Relaxed structures from a DFT study of these cases:
- a single Rh adatom on bare GaN(10-10)
- a 2-atom Rh cluster on bare GaN(10-10)
- a 3-atom Rh cluster on bare GaN(10-10)
- a 4-atom Rh cluster on bare GaN(10-10)
- a 5-atom Rh cluster on bare GaN(10-10)
- a 6-atom Rh cluster on bare GaN(10-10)

They can include metastable forms and reference structures, such as a clean host or a free molecule. Learned potentials proposed many of the starting structures, and made any amorphous part.

A slab (Ga48N48Rh3, net moment 5 μB), relaxed in r2SCAN+rVV10 with the first 48 atoms held:
99
Lattice="10.8451 0 0 -4.9375 9.0948 0 0 0 27.6" pbc="T T F"
N 8.517 0.959 2
N 0.464 2.475 2
N 3.256 3.991 2
N 6.048 5.507 2
N -2.005 7.022 2
N 0.787 8.538 2
Ga 1.319 0.9 2.248
Ga 4.111 2.416 2.248
Ga 6.903 3.932 2.248
Ga -1.15 5.448 2.248
Ga 1.642 6.964 2.248
Ga 4.434 8.479 2.248
Ga 6.825 0.746 2.797
Ga -1.228 2.262 2.797
Ga 1.564 3.778 2.797
Ga 4.356 5.293 2.797
Ga -3.697 6.809 2.797
Ga -0.904 8.325 2.797
N 3.105 0.939 2.882
N 5.898 2.455 2.882
N -2.156 3.97 2.882
N 0.637 5.486 2.882
N 3.429 7.002 2.882
N -4.624 8.518 2.882
N 7.118 0.207 4.729
N -0.935 1.723 4.729
N 1.857 3.238 4.729
N 4.649 4.754 4.729
N -3.404 6.27 4.729
N -0.612 7.786 4.729
Ga -0.011 0.02 4.779
Ga 2.781 1.536 4.779
Ga 5.573 3.052 4.779
Ga -2.48 4.567 4.779
Ga 0.312 6.083 4.779
Ga 3.105 7.599 4.779
N 1.699 0.199 5.649
Ga 8.215 1.514 5.622
N 4.491 1.715 5.649
Ga 0.162 3.03 5.622
N 7.284 3.231 5.649
Ga 2.955 4.546 5.622
N -0.77 4.747 5.649
Ga 5.747 6.062 5.622
N 2.023 6.263 5.649
Ga -2.306 7.578 5.622
N 4.815 7.778 5.649
Ga 0.486 9.093 5.622
Ga 1.4 0.758 7.53
N 8.528 0.966 7.462
Ga 4.169 2.263 7.494
N 0.452 2.472 7.501
Ga 7 3.799 7.494
N 3.245 3.978 7.479
Ga -1.075 5.303 7.53
N 6.065 5.509 7.479
Ga 1.698 6.819 7.49
N -1.996 7.031 7.501
Ga 4.525 8.354 7.49
N 0.775 8.532 7.462
Ga 6.807 0.779 8.318
N 5.88 2.486 8.345
Ga 4.35 5.305 8.316
N 3.432 6.997 8.318
N 3.098 0.974 8.443
Ga 9.58 2.279 8.404
Ga 1.539 3.804 8.367
N 8.664 3.995 8.443
N 0.626 5.518 8.43
Ga -3.705 6.845 8.368
Ga -0.898 8.366 8.405
N 6.2 8.544 8.431
N 7.144 0.158 10.081
Ga 3.125 7.561 10.15
Ga 5.595 3.013 10.197
N 4.659 4.737 10.228
N 9.899 1.704 10.295
N 1.879 3.226 10.283
N 7.441 6.245 10.284
N -0.59 7.786 10.296
Ga -0.002 0.014 10.368
Ga 2.825 1.507 10.385
Ga 8.366 4.515 10.384
Ga 0.314 6.072 10.368
Ga 0.078 3.168 10.908
Ga 2.876 4.717 10.887
Ga 5.647 6.222 10.887
Ga -2.374 7.724 10.908
Ga 5.481 0.045 11.134
Ga 8.147 1.493 11.133
N 4.556 1.72 11.146
N 7.244 3.179 11.147
N 2.044 6.326 11.145
N 4.75 7.796 11.146
N 1.7 0.204 11.16
N -0.774 4.749 11.16
Rh 2.535 8.659 12.565
Rh 6.124 2.036 12.776
Rh 6.893 0.65 14.564

A slab (Ga48N48Rh3, net moment 1 μB), relaxed in PBEsol with the first 48 atoms held:
99
Lattice="10.8451 0 0 -4.9375 9.0948 0 0 0 27.6" pbc="T T F"
N 8.517 0.959 2
N 0.464 2.475 2
N 3.256 3.991 2
N 6.048 5.507 2
N -2.005 7.022 2
N 0.787 8.538 2
Ga 1.319 0.9 2.248
Ga 4.111 2.416 2.248
Ga 6.903 3.932 2.248
Ga -1.15 5.448 2.248
Ga 1.642 6.964 2.248
Ga 4.434 8.479 2.248
Ga 6.825 0.746 2.797
Ga -1.228 2.262 2.797
Ga 1.564 3.778 2.797
Ga 4.356 5.293 2.797
Ga -3.697 6.809 2.797
Ga -0.904 8.325 2.797
N 3.105 0.939 2.882
N 5.898 2.455 2.882
N -2.156 3.97 2.882
N 0.637 5.486 2.882
N 3.429 7.002 2.882
N -4.624 8.518 2.882
N 7.118 0.207 4.729
N -0.935 1.723 4.729
N 1.857 3.238 4.729
N 4.649 4.754 4.729
N -3.404 6.27 4.729
N -0.612 7.786 4.729
Ga -0.011 0.02 4.779
Ga 2.781 1.536 4.779
Ga 5.573 3.052 4.779
Ga -2.48 4.567 4.779
Ga 0.312 6.083 4.779
Ga 3.105 7.599 4.779
N 1.699 0.199 5.649
Ga 8.215 1.514 5.622
N 4.491 1.715 5.649
Ga 0.162 3.03 5.622
N 7.284 3.231 5.649
Ga 2.955 4.546 5.622
N -0.77 4.747 5.649
Ga 5.747 6.062 5.622
N 2.023 6.263 5.649
Ga -2.306 7.578 5.622
N 4.815 7.778 5.649
Ga 0.486 9.093 5.622
N 3.255 3.993 7.45
Ga 1.381 0.758 7.502
N 8.539 0.97 7.495
Ga 4.181 2.287 7.484
N 0.456 2.473 7.476
Ga 6.989 3.802 7.502
Ga -1.086 5.298 7.521
N 6.055 5.512 7.476
Ga 1.72 6.821 7.514
N -2.026 7.01 7.495
Ga 4.524 8.344 7.521
N 0.788 8.536 7.49
Ga 1.534 3.841 8.343
Ga 4.319 5.354 8.343
Ga 6.841 0.745 8.359
N 3.11 0.93 8.376
Ga -1.217 2.295 8.423
N 5.902 2.446 8.375
N 0.602 5.536 8.407
Ga 7.115 6.818 8.423
N 3.406 7.059 8.407
Ga -0.912 8.311 8.359
N 8.66 3.986 8.459
N -4.621 8.551 8.459
N 1.859 3.236 10.116
N 4.65 4.751 10.116
Ga 2.748 1.557 10.18
Ga 5.574 3.091 10.18
N 7.15 0.165 10.298
N 9.909 1.69 10.314
N -3.376 6.253 10.313
N -0.594 7.736 10.298
Ga -2.38 4.566 10.377
Ga 0.381 5.954 10.382
Ga 3.176 7.471 10.382
Ga 5.844 9.03 10.377
Ga 5.382 0.075 10.922
Ga 8.149 1.635 10.967
Ga -2.371 7.699 10.967
N 4.487 1.724 11.066
Ga 2.964 4.528 11.091
N 1.707 0.264 11.226
Ga 0.244 3.038 11.215
N 7.225 3.26 11.226
N -0.712 4.657 11.201
Ga 5.696 5.998 11.215
N 2.071 6.173 11.154
N 4.858 7.681 11.201
Rh 3.92 2.769 12.636
Rh 1.742 1.622 12.718
Rh 6.068 3.971 12.718

A slab (Ga48N48Rh3, net moment 1 μB), relaxed in rev-vdW-DF2 with the first 48 atoms held:
99
Lattice="10.8451 0 0 -4.9375 9.0948 0 0 0 27.6" pbc="T T F"
N 8.517 0.959 2
N 0.464 2.475 2
N 3.256 3.991 2
N 6.048 5.507 2
N -2.005 7.022 2
N 0.787 8.538 2
Ga 1.319 0.9 2.248
Ga 4.111 2.416 2.248
Ga 6.903 3.932 2.248
Ga -1.15 5.448 2.248
Ga 1.642 6.964 2.248
Ga 4.434 8.479 2.248
Ga 6.825 0.746 2.797
Ga -1.228 2.262 2.797
Ga 1.564 3.778 2.797
Ga 4.356 5.293 2.797
Ga -3.697 6.809 2.797
Ga -0.904 8.325 2.797
N 3.105 0.939 2.882
N 5.898 2.455 2.882
N -2.156 3.97 2.882
N 0.637 5.486 2.882
N 3.429 7.002 2.882
N -4.624 8.518 2.882
N 7.118 0.207 4.729
N -0.935 1.723 4.729
N 1.857 3.238 4.729
N 4.649 4.754 4.729
N -3.404 6.27 4.729
N -0.612 7.786 4.729
Ga -0.011 0.02 4.779
Ga 2.781 1.536 4.779
Ga 5.573 3.052 4.779
Ga -2.48 4.567 4.779
Ga 0.312 6.083 4.779
Ga 3.105 7.599 4.779
N 1.699 0.199 5.649
Ga 8.215 1.514 5.622
N 4.491 1.715 5.649
Ga 0.162 3.03 5.622
N 7.284 3.231 5.649
Ga 2.955 4.546 5.622
N -0.77 4.747 5.649
Ga 5.747 6.062 5.622
N 2.023 6.263 5.649
Ga -2.306 7.578 5.622
N 4.815 7.778 5.649
Ga 0.486 9.093 5.622
Ga 1.382 0.755 7.519
N 8.538 0.97 7.51
Ga 4.182 2.285 7.5
N 0.456 2.474 7.491
Ga 6.991 3.8 7.519
N 3.254 3.995 7.467
Ga -1.082 5.296 7.54
N 6.053 5.513 7.491
Ga 1.722 6.816 7.533
N -2.026 7.011 7.51
Ga 4.525 8.34 7.54
N 0.788 8.536 7.504
Ga 6.842 0.741 8.392
N 3.11 0.932 8.41
N 5.901 2.447 8.41
Ga 1.537 3.834 8.383
Ga 4.324 5.347 8.384
N 0.602 5.535 8.447
N 3.407 7.057 8.447
Ga -0.91 8.309 8.392
Ga -1.216 2.291 8.455
N 8.66 3.987 8.494
Ga 7.118 6.815 8.455
N -4.622 8.551 8.494
Ga 2.752 1.552 10.227
Ga 5.576 3.084 10.227
N 1.858 3.234 10.174
N 4.652 4.751 10.174
N 7.148 0.167 10.343
N -0.595 7.738 10.343
N 9.911 1.694 10.358
Ga -2.382 4.563 10.426
Ga 0.379 5.956 10.435
N -3.381 6.253 10.358
Ga 3.175 7.474 10.436
Ga 5.847 9.03 10.426
Ga 5.386 0.066 11.011
Ga 8.158 1.622 11.054
N 4.485 1.728 11.142
Ga -2.366 7.685 11.054
Ga 2.965 4.526 11.171
N 2.068 6.18 11.231
N 1.712 0.267 11.292
Ga 0.241 3.037 11.297
N 7.22 3.257 11.292
N -0.72 4.667 11.278
Ga 5.699 5.999 11.297
N 4.855 7.694 11.278
Rh 3.92 2.768 12.74
Rh 1.719 1.604 12.826
Rh 6.096 3.981 12.826

A slab (Ga48N48Rh3, net moment 5 μB), relaxed in PBEsol with the first 48 atoms held:
99
Lattice="10.8451 0 0 -4.9375 9.0948 0 0 0 27.6" pbc="T T F"
N 8.517 0.959 2
N 0.464 2.475 2
N 3.256 3.991 2
N 6.048 5.507 2
N -2.005 7.022 2
N 0.787 8.538 2
Ga 1.319 0.9 2.248
Ga 4.111 2.416 2.248
Ga 6.903 3.932 2.248
Ga -1.15 5.448 2.248
Ga 1.642 6.964 2.248
Ga 4.434 8.479 2.248
Ga 6.825 0.746 2.797
Ga -1.228 2.262 2.797
Ga 1.564 3.778 2.797
Ga 4.356 5.293 2.797
Ga -3.697 6.809 2.797
Ga -0.904 8.325 2.797
N 3.105 0.939 2.882
N 5.898 2.455 2.882
N -2.156 3.97 2.882
N 0.637 5.486 2.882
N 3.429 7.002 2.882
N -4.624 8.518 2.882
N 7.118 0.207 4.729
N -0.935 1.723 4.729
N 1.857 3.238 4.729
N 4.649 4.754 4.729
N -3.404 6.27 4.729
N -0.612 7.786 4.729
Ga -0.011 0.02 4.779
Ga 2.781 1.536 4.779
Ga 5.573 3.052 4.779
Ga -2.48 4.567 4.779
Ga 0.312 6.083 4.779
Ga 3.105 7.599 4.779
N 1.699 0.199 5.649
Ga 8.215 1.514 5.622
N 4.491 1.715 5.649
Ga 0.162 3.03 5.622
N 7.284 3.231 5.649
Ga 2.955 4.546 5.622
N -0.77 4.747 5.649
Ga 5.747 6.062 5.622
N 2.023 6.263 5.649
Ga -2.306 7.578 5.622
N 4.815 7.778 5.649
Ga 0.486 9.093 5.622
Ga 1.4 0.758 7.537
N 8.53 0.968 7.463
Ga 4.167 2.262 7.499
N 0.451 2.472 7.506
Ga 7.001 3.801 7.499
N 3.243 3.977 7.482
Ga -1.075 5.302 7.537
N 6.067 5.51 7.482
Ga 1.696 6.819 7.492
N -1.996 7.032 7.506
Ga 4.526 8.355 7.492
N 0.773 8.532 7.463
Ga 6.804 0.785 8.315
Ga 4.353 5.299 8.324
N 3.435 6.991 8.315
Ga 9.579 2.278 8.416
N 5.877 2.492 8.353
Ga 1.541 3.803 8.38
N 0.628 5.519 8.443
Ga -3.705 6.842 8.38
Ga -0.898 8.366 8.416
N 6.198 8.543 8.443
N 3.098 0.975 8.456
N 8.663 3.997 8.456
N 7.144 0.159 10.072
Ga 3.123 7.564 10.137
Ga 5.597 3.009 10.214
N 4.659 4.736 10.242
N 9.9 1.702 10.308
N 1.882 3.228 10.301
N 7.436 6.243 10.302
N -0.589 7.784 10.308
Ga -0.003 0.013 10.381
Ga 2.829 1.505 10.403
Ga 8.365 4.511 10.403
Ga 0.314 6.073 10.381
Ga 0.075 3.171 10.916
Ga 2.874 4.729 10.901
Ga 5.637 6.229 10.901
Ga -2.377 7.727 10.916
Ga 5.498 0.027 11.153
N 1.697 0.207 11.184
Ga 8.152 1.468 11.153
N 4.563 1.712 11.169
N 7.247 3.169 11.169
N -0.775 4.753 11.184
N 2.045 6.347 11.177
N 4.731 7.806 11.178
Rh 2.582 8.57 12.547
Rh 6.16 1.968 12.732
Rh 6.912 0.607 14.506

A slab (Ga48N48Rh3, net moment 5 μB), relaxed in rev-vdW-DF2 with the first 48 atoms held:
99
Lattice="10.8451 0 0 -4.9375 9.0948 0 0 0 27.6" pbc="T T F"
N 8.517 0.959 2
N 0.464 2.475 2
N 3.256 3.991 2
N 6.048 5.507 2
N -2.005 7.022 2
N 0.787 8.538 2
Ga 1.319 0.9 2.248
Ga 4.111 2.416 2.248
Ga 6.903 3.932 2.248
Ga -1.15 5.448 2.248
Ga 1.642 6.964 2.248
Ga 4.434 8.479 2.248
Ga 6.825 0.746 2.797
Ga -1.228 2.262 2.797
Ga 1.564 3.778 2.797
Ga 4.356 5.293 2.797
Ga -3.697 6.809 2.797
Ga -0.904 8.325 2.797
N 3.105 0.939 2.882
N 5.898 2.455 2.882
N -2.156 3.97 2.882
N 0.637 5.486 2.882
N 3.429 7.002 2.882
N -4.624 8.518 2.882
N 7.118 0.207 4.729
N -0.935 1.723 4.729
N 1.857 3.238 4.729
N 4.649 4.754 4.729
N -3.404 6.27 4.729
N -0.612 7.786 4.729
Ga -0.011 0.02 4.779
Ga 2.781 1.536 4.779
Ga 5.573 3.052 4.779
Ga -2.48 4.567 4.779
Ga 0.312 6.083 4.779
Ga 3.105 7.599 4.779
N 1.699 0.199 5.649
Ga 8.215 1.514 5.622
N 4.491 1.715 5.649
Ga 0.162 3.03 5.622
N 7.284 3.231 5.649
Ga 2.955 4.546 5.622
N -0.77 4.747 5.649
Ga 5.747 6.062 5.622
N 2.023 6.263 5.649
Ga -2.306 7.578 5.622
N 4.815 7.778 5.649
Ga 0.486 9.093 5.622
N 8.53 0.968 7.479
Ga 4.168 2.259 7.516
N 0.451 2.474 7.52
Ga 7.004 3.798 7.516
N 3.243 3.979 7.497
N 6.066 5.511 7.497
Ga 1.698 6.815 7.511
N -1.997 7.033 7.521
Ga 4.528 8.351 7.511
N 0.773 8.532 7.479
Ga 1.401 0.755 7.555
Ga -1.073 5.3 7.555
Ga 6.808 0.777 8.353
Ga 9.583 2.275 8.449
N 5.879 2.489 8.384
Ga 1.542 3.799 8.414
Ga 4.354 5.298 8.359
Ga -3.703 6.839 8.414
N 3.432 6.996 8.359
Ga -0.897 8.361 8.449
N 3.097 0.975 8.494
N 8.664 3.997 8.494
N 0.626 5.519 8.48
N 6.199 8.544 8.48
N 7.141 0.165 10.13
Ga 3.124 7.562 10.2
Ga 5.601 3.001 10.256
N 1.879 3.225 10.346
N 4.662 4.731 10.285
N 7.44 6.245 10.347
Ga -0.001 0.008 10.434
N 9.898 1.702 10.354
Ga 0.317 6.068 10.434
N -0.587 7.785 10.355
Ga 2.828 1.503 10.456
Ga 8.367 4.511 10.456
Ga 0.078 3.161 11.006
Ga 2.883 4.713 10.986
Ga 5.645 6.213 10.987
Ga -2.37 7.72 11.007
Ga 5.495 0.028 11.225
Ga 8.152 1.471 11.225
N 4.564 1.717 11.237
N 7.242 3.171 11.236
N 2.047 6.34 11.243
N 4.736 7.8 11.244
N 1.696 0.209 11.263
N -0.776 4.755 11.262
Rh 2.566 8.6 12.674
Rh 6.129 2.026 12.863
Rh 6.888 0.656 14.651

A slab (Ga48N48Rh4, net moment 2 μB), relaxed in r2SCAN+rVV10 with the first 48 atoms held:
100
Lattice="10.8451 0 0 -4.9375 9.0948 0 0 0 27.6" pbc="T T F"
N 8.517 0.959 2
N 0.464 2.475 2
N 3.256 3.991 2
N 6.048 5.507 2
N -2.005 7.022 2
N 0.787 8.538 2
Ga 1.319 0.9 2.248
Ga 4.111 2.416 2.248
Ga 6.903 3.932 2.248
Ga -1.15 5.448 2.248
Ga 1.642 6.964 2.248
Ga 4.434 8.479 2.248
Ga 6.825 0.746 2.797
Ga -1.228 2.262 2.797
Ga 1.564 3.778 2.797
Ga 4.356 5.293 2.797
Ga -3.697 6.809 2.797
Ga -0.904 8.325 2.797
N 3.105 0.939 2.882
N 5.898 2.455 2.882
N -2.156 3.97 2.882
N 0.637 5.486 2.882
N 3.429 7.002 2.882
N -4.624 8.518 2.882
N 7.118 0.207 4.729
N -0.935 1.723 4.729
N 1.857 3.238 4.729
N 4.649 4.754 4.729
N -3.404 6.27 4.729
N -0.612 7.786 4.729
Ga -0.011 0.02 4.779
Ga 2.781 1.536 4.779
Ga 5.573 3.052 4.779
Ga -2.48 4.567 4.779
Ga 0.312 6.083 4.779
Ga 3.105 7.599 4.779
N 1.699 0.199 5.649
Ga 8.215 1.514 5.622
N 4.491 1.715 5.649
Ga 0.162 3.03 5.622
N 7.284 3.231 5.649
Ga 2.955 4.546 5.622
N -0.77 4.747 5.649
Ga 5.747 6.062 5.622
N 2.023 6.263 5.649
Ga -2.306 7.578 5.622
N 4.815 7.778 5.649
Ga 0.486 9.093 5.622
Ga 1.413 0.771 7.488
N 8.51 0.956 7.484
Ga 4.182 2.27 7.521
N 0.473 2.48 7.481
Ga 6.973 3.795 7.502
N 3.261 3.997 7.494
Ga -1.069 5.319 7.503
N 6.036 5.496 7.45
Ga 1.729 6.82 7.535
N -1.995 7.027 7.455
Ga 4.49 8.33 7.488
N 0.778 8.53 7.494
Ga -1.24 2.293 8.33
Ga 7.127 6.837 8.322
N 6.201 8.55 8.318
Ga 6.807 0.757 8.363
N 3.076 0.964 8.442
N 5.892 2.471 8.412
Ga 1.558 3.804 8.369
N -2.157 3.983 8.392
Ga 4.366 5.335 8.395
N 0.619 5.503 8.436
Ga -0.945 8.339 8.397
N 3.431 7.043 8.459
N 7.437 6.248 10.072
N -0.916 1.709 10.236
Ga -4.915 9.062 10.159
N 7.149 0.163 10.285
Ga 5.533 3.015 10.304
N 1.852 3.206 10.289
Ga -2.486 4.59 10.258
N 4.661 4.741 10.25
Ga 0.356 6.094 10.347
N -0.614 7.764 10.261
Ga 2.773 1.466 10.387
Ga 3.188 7.554 10.42
Ga 5.339 0.12 10.899
Ga 8.162 1.621 10.899
Ga 0.08 3.17 10.94
Ga 2.9 4.68 10.902
N 1.653 0.12 11.125
N 7.274 3.211 11.127
N 4.482 1.702 11.159
N -0.789 4.782 11.223
Ga 5.853 6.037 11.215
N 2.045 6.259 11.179
Ga -2.364 7.484 11.181
N 4.953 7.771 11.173
Rh -4.357 8.158 12.681
Rh 6.906 4.488 12.765
Rh -1.912 5.754 12.807
Rh 6.791 6.429 14.168

A slab (Ga48N48Rh4, net moment 2 μB), relaxed in r2SCAN+rVV10 with the first 48 atoms held:
100
Lattice="10.8451 0 0 -4.9375 9.0948 0 0 0 27.6" pbc="T T F"
N 8.517 0.959 2
N 0.464 2.475 2
N 3.256 3.991 2
N 6.048 5.507 2
N -2.005 7.022 2
N 0.787 8.538 2
Ga 1.319 0.9 2.248
Ga 4.111 2.416 2.248
Ga 6.903 3.932 2.248
Ga -1.15 5.448 2.248
Ga 1.642 6.964 2.248
Ga 4.434 8.479 2.248
Ga 6.825 0.746 2.797
Ga -1.228 2.262 2.797
Ga 1.564 3.778 2.797
Ga 4.356 5.293 2.797
Ga -3.697 6.809 2.797
Ga -0.904 8.325 2.797
N 3.105 0.939 2.882
N 5.898 2.455 2.882
N -2.156 3.97 2.882
N 0.637 5.486 2.882
N 3.429 7.002 2.882
N -4.624 8.518 2.882
N 7.118 0.207 4.729
N -0.935 1.723 4.729
N 1.857 3.238 4.729
N 4.649 4.754 4.729
N -3.404 6.27 4.729
N -0.612 7.786 4.729
Ga -0.011 0.02 4.779
Ga 2.781 1.536 4.779
Ga 5.573 3.052 4.779
Ga -2.48 4.567 4.779
Ga 0.312 6.083 4.779
Ga 3.105 7.599 4.779
N 1.699 0.199 5.649
Ga 8.215 1.514 5.622
N 4.491 1.715 5.649
Ga 0.162 3.03 5.622
N 7.284 3.231 5.649
Ga 2.955 4.546 5.622
N -0.77 4.747 5.649
Ga 5.747 6.062 5.622
N 2.023 6.263 5.649
Ga -2.306 7.578 5.622
N 4.815 7.778 5.649
Ga 0.486 9.093 5.622
Ga 1.383 0.758 7.519
N 8.532 0.967 7.457
Ga 4.165 2.269 7.485
N 0.456 2.483 7.51
Ga 6.997 3.809 7.49
N 3.239 3.979 7.47
Ga -1.06 5.304 7.542
N 6.063 5.516 7.472
Ga 1.692 6.82 7.484
N -1.986 7.03 7.512
Ga 4.521 8.355 7.486
N 0.774 8.529 7.452
Ga 6.802 0.781 8.304
N 5.881 2.485 8.328
Ga 4.337 5.301 8.329
N 3.424 7.001 8.31
N 3.096 0.948 8.404
Ga 9.584 2.268 8.412
Ga 1.557 3.824 8.409
N 8.667 3.991 8.449
Ga -3.702 6.842 8.366
Ga -0.872 8.35 8.429
N 6.189 8.537 8.448
N 0.637 5.537 8.47
N 7.109 0.168 10.055
Ga 3.078 7.569 10.107
Ga 5.59 3.027 10.168
N 4.677 4.74 10.159
Ga 2.735 1.491 10.272
N 9.879 1.684 10.315
N 1.867 3.232 10.272
N -3.377 6.257 10.287
Ga -2.435 4.542 10.363
Ga 0.377 6.059 10.429
N -0.53 7.797 10.353
Ga 5.89 9.091 10.383
Ga 0.086 3.151 10.911
Ga 5.671 6.159 10.878
Ga -2.334 7.728 10.919
N 4.475 1.721 11.04
N 7.266 3.18 11.098
N 1.69 0.189 11.157
Ga 8.128 1.418 11.157
N -0.753 4.744 11.185
N 2.153 6.216 11.221
N 4.743 7.736 11.172
Ga 5.538 0.079 11.256
Ga 3.064 4.475 11.284
Rh 3.069 7.498 12.596
Rh 4.121 2.704 12.714
Rh 6.521 2.923 12.938
Rh 7.022 0.524 13.141

A slab (Ga48N48Rh4, net moment 4 μB), relaxed in r2SCAN+rVV10 with the first 48 atoms held:
100
Lattice="10.8451 0 0 -4.9375 9.0948 0 0 0 27.6" pbc="T T F"
N 8.517 0.959 2
N 0.464 2.475 2
N 3.256 3.991 2
N 6.048 5.507 2
N -2.005 7.022 2
N 0.787 8.538 2
Ga 1.319 0.9 2.248
Ga 4.111 2.416 2.248
Ga 6.903 3.932 2.248
Ga -1.15 5.448 2.248
Ga 1.642 6.964 2.248
Ga 4.434 8.479 2.248
Ga 6.825 0.746 2.797
Ga -1.228 2.262 2.797
Ga 1.564 3.778 2.797
Ga 4.356 5.293 2.797
Ga -3.697 6.809 2.797
Ga -0.904 8.325 2.797
N 3.105 0.939 2.882
N 5.898 2.455 2.882
N -2.156 3.97 2.882
N 0.637 5.486 2.882
N 3.429 7.002 2.882
N -4.624 8.518 2.882
N 7.118 0.207 4.729
N -0.935 1.723 4.729
N 1.857 3.238 4.729
N 4.649 4.754 4.729
N -3.404 6.27 4.729
N -0.612 7.786 4.729
Ga -0.011 0.02 4.779
Ga 2.781 1.536 4.779
Ga 5.573 3.052 4.779
Ga -2.48 4.567 4.779
Ga 0.312 6.083 4.779
Ga 3.105 7.599 4.779
N 1.699 0.199 5.649
Ga 8.215 1.514 5.622
N 4.491 1.715 5.649
Ga 0.162 3.03 5.622
N 7.284 3.231 5.649
Ga 2.955 4.546 5.622
N -0.77 4.747 5.649
Ga 5.747 6.062 5.622
N 2.023 6.263 5.649
Ga -2.306 7.578 5.622
N 4.815 7.778 5.649
Ga 0.486 9.093 5.622
Ga 1.395 0.768 7.497
N 8.508 0.953 7.454
Ga 4.195 2.274 7.52
N 0.474 2.479 7.454
Ga 6.974 3.784 7.506
N 3.25 3.986 7.492
Ga -1.064 5.308 7.506
N 6.044 5.5 7.483
Ga 1.716 6.816 7.52
N -1.997 7.022 7.483
Ga 4.504 8.343 7.497
N 0.794 8.541 7.491
Ga -1.256 2.313 8.317
Ga -3.701 6.817 8.343
Ga 6.827 0.791 8.38
N 3.088 0.95 8.417
N 5.885 2.49 8.433
Ga 1.525 3.801 8.38
N -2.182 4.018 8.381
Ga 4.343 5.307 8.361
N 0.614 5.516 8.433
N 3.429 7.023 8.416
Ga -0.909 8.344 8.361
N -4.623 8.515 8.383
N -0.923 1.698 10.06
Ga -0.021 0.038 10.22
N 7.126 0.184 10.244
N 1.871 3.219 10.244
Ga 2.834 1.551 10.303
Ga -2.436 4.489 10.309
N 4.682 4.736 10.283
N -3.396 6.256 10.272
Ga 3.064 7.563 10.303
N -0.613 7.748 10.283
Ga 5.655 3.009 10.392
Ga 0.305 5.992 10.391
Ga 5.36 0.137 10.89
Ga 2.874 4.675 10.891
Ga 5.675 6.202 10.921
Ga -2.384 7.715 10.921
Ga 8.274 1.53 11.115
Ga 0.116 2.99 11.116
N 1.678 0.239 11.172
N 4.5 1.714 11.158
N 7.357 3.196 11.177
N -0.779 4.667 11.178
N 2.019 6.255 11.158
N 4.793 7.817 11.172
Rh 9.422 0.036 12.808
Rh 0.743 1.213 12.808
Rh 9.301 2.835 13.003
Rh -0.762 1.402 14.754

A slab (Ga48N48Rh4, net moment 4 μB), relaxed in r2SCAN+rVV10 with the first 48 atoms held:
100
Lattice="10.8451 0 0 -4.9375 9.0948 0 0 0 27.6" pbc="T T F"
N 8.517 0.959 2
N 0.464 2.475 2
N 3.256 3.991 2
N 6.048 5.507 2
N -2.005 7.022 2
N 0.787 8.538 2
Ga 1.319 0.9 2.248
Ga 4.111 2.416 2.248
Ga 6.903 3.932 2.248
Ga -1.15 5.448 2.248
Ga 1.642 6.964 2.248
Ga 4.434 8.479 2.248
Ga 6.825 0.746 2.797
Ga -1.228 2.262 2.797
Ga 1.564 3.778 2.797
Ga 4.356 5.293 2.797
Ga -3.697 6.809 2.797
Ga -0.904 8.325 2.797
N 3.105 0.939 2.882
N 5.898 2.455 2.882
N -2.156 3.97 2.882
N 0.637 5.486 2.882
N 3.429 7.002 2.882
N -4.624 8.518 2.882
N 7.118 0.207 4.729
N -0.935 1.723 4.729
N 1.857 3.238 4.729
N 4.649 4.754 4.729
N -3.404 6.27 4.729
N -0.612 7.786 4.729
Ga -0.011 0.02 4.779
Ga 2.781 1.536 4.779
Ga 5.573 3.052 4.779
Ga -2.48 4.567 4.779
Ga 0.312 6.083 4.779
Ga 3.105 7.599 4.779
N 1.699 0.199 5.649
Ga 8.215 1.514 5.622
N 4.491 1.715 5.649
Ga 0.162 3.03 5.622
N 7.284 3.231 5.649
Ga 2.955 4.546 5.622
N -0.77 4.747 5.649
Ga 5.747 6.062 5.622
N 2.023 6.263 5.649
Ga -2.306 7.578 5.622
N 4.815 7.778 5.649
Ga 0.486 9.093 5.622
Ga 1.387 0.763 7.502
N 8.527 0.964 7.492
Ga 4.189 2.285 7.502
N 0.457 2.469 7.456
Ga 6.987 3.79 7.524
N 3.265 3.993 7.456
Ga -1.092 5.3 7.489
N 6.039 5.501 7.492
Ga 1.735 6.834 7.489
N -2.012 7.02 7.482
Ga 4.507 8.331 7.524
N 0.793 8.543 7.482
Ga 1.547 3.81 8.333
N 0.618 5.52 8.325
Ga -0.921 8.354 8.333
Ga 6.823 0.769 8.361
N 3.097 0.953 8.397
Ga -1.217 2.304 8.394
N 5.883 2.469 8.421
N -2.159 4.008 8.441
Ga 4.315 5.307 8.394
Ga 7.13 6.824 8.361
N 3.399 7.025 8.441
N -4.629 8.537 8.421
N 1.852 3.247 10.101
Ga 0.354 6.007 10.173
N -0.594 7.753 10.238
N 7.127 0.162 10.277
Ga 2.763 1.57 10.262
N -0.921 1.711 10.254
Ga 5.62 3.064 10.319
N 4.651 4.736 10.254
N -3.371 6.238 10.277
Ga 5.861 9.083 10.319
Ga -2.409 4.522 10.389
Ga 3.104 7.514 10.39
Ga 5.355 0.113 10.907
Ga 8.157 1.648 10.892
Ga 5.667 6.183 10.892
Ga -2.365 7.698 10.907
N 1.689 0.201 11.164
N 4.496 1.724 11.164
Ga 0.244 3.037 11.215
N 7.298 3.227 11.163
Ga 2.904 4.481 11.215
N -0.678 4.737 11.164
N 1.981 6.18 11.165
N 4.811 7.764 11.163
Rh 1.385 1.572 12.759
Rh 3.511 2.727 12.759
Rh 0.685 5.391 12.805
Rh 1.646 3.625 14.088
